Relaxed crystal structures

GaI3 (Cmc21), relaxed in r2SCAN:
{"group": "Cmc2_1", "cell": {"a": 13.708, "b": 7.563, "c": 6.945}, "sites": [["Ga", "4a", 0, 0.1715, 0.5], ["I", "4a", 0, 0.1669, 0.8907], ["I", "8b", 0.1572, 0.3101, 0.4009]]}

GaTeCl (Pnnm), relaxed in r2SCAN:
{"group": "Pnnm", "cell": {"a": 5.912, "b": 14.898, "c": 4.112}, "sites": [["Ga", "4g", 0.4716, 0.3117, 0], ["Te", "4g", 0.2456, 0.1591, 0], ["Cl", "4g", 0.2353, 0.4243, 0]]}

CsRbGa2S4 (C2/c), relaxed in r2SCAN:
{"group": "C2/c", "cell": {"a": 10.617, "b": 10.616, "c": 15.932, "beta": 99.67}, "sites": [["Cs", "8f", 0.0369, 0.1865, 0.3968], ["Rb", "8f", 0.2142, 0.4365, 0.1062], ["Ga", "8f", 0.1018, 0.1906, 0.669], ["Ga", "8f", 0.1431, 0.4358, 0.8297], ["S", "4e", 0, 0.4353, 0.25], ["S", "4e", 0, 0.9376, 0.25], ["S", "8f", 0.0445, 0.3136, 0.9194], ["S", "8f", 0.2087, 0.0619, 0.5857], ["S", "8f", 0.2491, 0.1868, 0.251]]}
